Relaxed crystal structures

Ca2PaP3 (C2/m), relaxed in r2SCAN:
{"group": "C2/m", "cell": {"a": 7.106, "b": 12.304, "c": 7.058, "beta": 109.64}, "sites": [["Ca", "2a", 0, 0, 0], ["Ca", "2d", 0, 0.5, 0.5], ["Ca", "4g", 0, 0.3373, 0], ["Pa", "4h", 0, 0.1675, 0.5], ["P", "4i", 0.2265, 0, 0.7319], ["P", "8j", 0.2473, 0.1757, 0.27]]}

CaZrP2 (R-3m), relaxed in r2SCAN:
{"group": "R-3m", "cell": {"a": 3.859, "c": 19.819}, "sites": [["Ca", "3a", 0, 0, 0], ["Zr", "3b", 0, 0, 0.5], ["P", "6c", 0, 0, 0.2415]]}

CaZrP2 (I41/amd), relaxed in r2SCAN:
{"group": "I4_1/amd", "origin": 1, "cell": {"a": 5.501, "c": 11.126}, "sites": [["Zr", "4a", 0, 0, 0], ["Ca", "4b", 0, 0, 0.5], ["P", "8e", 0, 0, 0.2376]]}
